Relaxed structures: Rh(111) on Y2O3(110) (bixbyite structure)

The metal film is strained to fit the substrate, and the learned potential PET-MAD placed it. DFT then relaxed the substrate's upper half and the film's two nearest planes, with the rest of the film rigid.

The strained film alone (56 Rh atoms), relaxed in r2SCAN+rVV10:
56
Lattice="-3.0551 8.641 0 -9.1652 0 0 0 0 33.8269" pbc="T T F"
Rh -7.408 1.156 20.899
Rh -9.36 3.05 20.944
Rh -2.15 4.947 20.981
Rh -8.5 7.928 20.991
Rh -4.092 6.812 21.097
Rh -3.107 0.049 21.468
Rh -5.042 1.805 21.574
Rh -6.964 3.648 21.571
Rh -8.897 5.505 21.619
Rh -0.641 0.609 21.678
Rh -2.586 2.498 21.713
Rh -4.524 4.322 21.724
Rh -6.449 6.151 21.725
Rh -10.876 7.395 21.652
Rh -8.253 2.121 23.189
Rh -10.259 4.04 23.25
Rh -6.247 0.213 23.279
Rh -3.069 5.933 23.369
Rh -4.969 7.774 23.61
Rh -3.895 0.97 23.86
Rh -5.897 2.737 23.92
Rh -7.872 4.56 23.935
Rh -1.429 1.648 24.012
Rh -3.433 3.485 24.008
Rh -5.428 5.28 23.994
Rh -9.817 6.452 23.965
Rh -7.393 7.099 23.952
Rh -11.696 8.399 24.003
Rh -2.494 0.467 26.13
Rh -9.259 1.084 26.13
Rh -6.859 1.701 26.13
Rh -4.458 2.318 26.13
Rh -2.058 2.936 26.13
Rh -8.823 3.553 26.13
Rh -6.422 4.17 26.13
Rh -4.022 4.787 26.13
Rh -10.787 5.404 26.13
Rh -8.386 6.022 26.13
Rh -5.986 6.639 26.13
Rh -3.585 7.256 26.13
Rh -10.35 7.873 26.13
Rh -7.95 8.491 26.13
Rh -1.04 0.055 28.317
Rh -7.804 0.673 28.317
Rh -5.404 1.29 28.317
Rh -3.003 1.907 28.317
Rh -9.768 2.524 28.317
Rh -7.368 3.141 28.317
Rh -4.967 3.759 28.317
Rh -2.567 4.376 28.317
Rh -9.332 4.993 28.317
Rh -6.931 5.61 28.317
Rh -4.531 6.227 28.317
Rh -11.296 6.845 28.317
Rh -8.895 7.462 28.317
Rh -6.495 8.079 28.317

The substrate's slab alone (48 O and 32 Y atoms), relaxed in r2SCAN+rVV10:
80
Lattice="-3.0551 8.641 0 -9.1652 0 0 0 0 33.8269" pbc="T T F"
O -3.92 4.39 5.5
O -6.877 6.312 5.565
O -9.703 2.735 5.732
Y -7.374 8.434 5.7
O -5.504 1.663 5.784
Y -7.662 2.129 5.909
Y -4.6 6.423 5.876
Y -1.822 4.477 6.059
O -2.401 6.682 6.081
O -5.33 8.623 6.123
Y -4.784 3.307 7.224
O -8.303 0.817 7.447
Y -1.335 1.385 7.526
O -7.094 3.423 7.501
O -8.297 7.821 7.514
Y -7.466 5.655 7.609
O -2.595 3.245 7.749
O -9.658 5.267 7.75
O -5.146 5.54 7.792
Y -10.524 7.386 7.859
O -2.322 0.101 9.156
O -5.114 2.201 9.238
Y -7.428 2.013 9.287
O -2.597 6.333 9.424
Y -4.58 0.002 9.524
O -9.64 2.306 9.548
Y -1.542 4.313 9.504
O -7.107 6.431 9.734
Y -4.792 6.62 9.735
O -9.907 8.563 9.817
Y -1.72 1.218 11.097
O -7.105 3.055 11.22
O -9.642 5.394 11.198
O -2.582 3.374 11.29
Y -4.781 2.96 11.364
O -5.115 5.175 11.445
Y -10.891 7.281 11.364
O -3.914 0.801 11.519
O -3.914 7.835 11.528
Y -7.44 5.261 11.607
O -6.969 0.005 12.915
O -0.727 1.928 12.999
Y -10.495 4.181 12.992
Y -4.579 6.478 13.232
O -6.837 6.801 13.151
Y -7.639 2.16 13.259
O -2.325 6.163 13.315
Y -4.775 0.134 13.5
O -5.383 2.386 13.469
O -8.311 4.314 13.556
O -2.221 3.514 14.943
O -5.26 5.106 14.928
Y -10.882 7.713 14.859
O -4.059 7.788 15.019
Y -1.328 1.354 15.082
Y -7.455 5.687 15.098
O -3.526 0.939 15.195
O -8.153 1.282 15.294
Y -4.383 3.077 15.313
O -8.685 7.569 15.273
O -8.488 4.413 16.672
Y -4.425 6.326 16.72
O -11.26 6.484 16.679
O -5.619 2.007 16.926
Y -1.558 4.298 17.004
O -6.601 6.588 17.041
Y -7.604 8.6 17.081
O -1.011 2.081 17.196
Y -7.832 2.284 17.328
O -3.815 4.218 17.33
Y -7.971 5.505 18.52
O -4.061 7.398 18.615
O -8.79 7.585 18.555
O -3.488 1.202 18.741
Y -4.816 2.936 18.69
Y -10.899 7.243 18.701
O -8.295 0.809 18.864
Y -1.322 0.805 18.897
O -6.807 3.684 18.932
O -10.125 5.14 18.953

The strained film alone (56 Rh atoms), relaxed in r2SCAN+rVV10:
56
Lattice="-3.0551 8.641 0 -9.1652 0 0 0 0 33.8269" pbc="T T F"
Rh -0.641 0.058 21.051
Rh -7.406 0.676 21.051
Rh -5.006 1.293 21.051
Rh -2.605 1.91 21.051
Rh -9.37 2.527 21.051
Rh -6.97 3.145 21.051
Rh -4.569 3.762 21.051
Rh -2.169 4.379 21.051
Rh -8.934 4.996 21.051
Rh -6.533 5.613 21.051
Rh -4.133 6.231 21.051
Rh -10.898 6.848 21.051
Rh -8.497 7.465 21.051
Rh -6.097 8.082 21.051
Rh -5.981 0.215 23.278
Rh -3.581 0.832 23.278
Rh -1.18 1.449 23.278
Rh -7.945 2.066 23.278
Rh -5.545 2.684 23.278
Rh -3.144 3.301 23.278
Rh -9.909 3.918 23.278
Rh -7.509 4.535 23.278
Rh -5.108 5.153 23.278
Rh -2.708 5.77 23.278
Rh -9.473 6.387 23.278
Rh -7.072 7.004 23.278
Rh -4.672 7.621 23.278
Rh -11.437 8.239 23.278
Rh -2.164 0.369 25.503
Rh -8.929 0.986 25.503
Rh -6.528 1.603 25.503
Rh -4.128 2.22 25.503
Rh -1.728 2.838 25.503
Rh -8.492 3.455 25.503
Rh -6.092 4.072 25.503
Rh -3.692 4.689 25.503
Rh -10.456 5.307 25.503
Rh -8.056 5.924 25.503
Rh -5.656 6.541 25.503
Rh -3.255 7.158 25.503
Rh -10.02 7.776 25.503
Rh -7.62 8.393 25.503
Rh -7.474 0.575 27.69
Rh -5.074 1.192 27.69
Rh -2.673 1.809 27.69
Rh -9.438 2.426 27.69
Rh -7.038 3.043 27.69
Rh -4.637 3.661 27.69
Rh -2.237 4.278 27.69
Rh -9.002 4.895 27.69
Rh -6.601 5.512 27.69
Rh -4.201 6.13 27.69
Rh -10.966 6.747 27.69
Rh -8.565 7.364 27.69
Rh -6.165 7.981 27.69
Rh -3.764 8.598 27.69
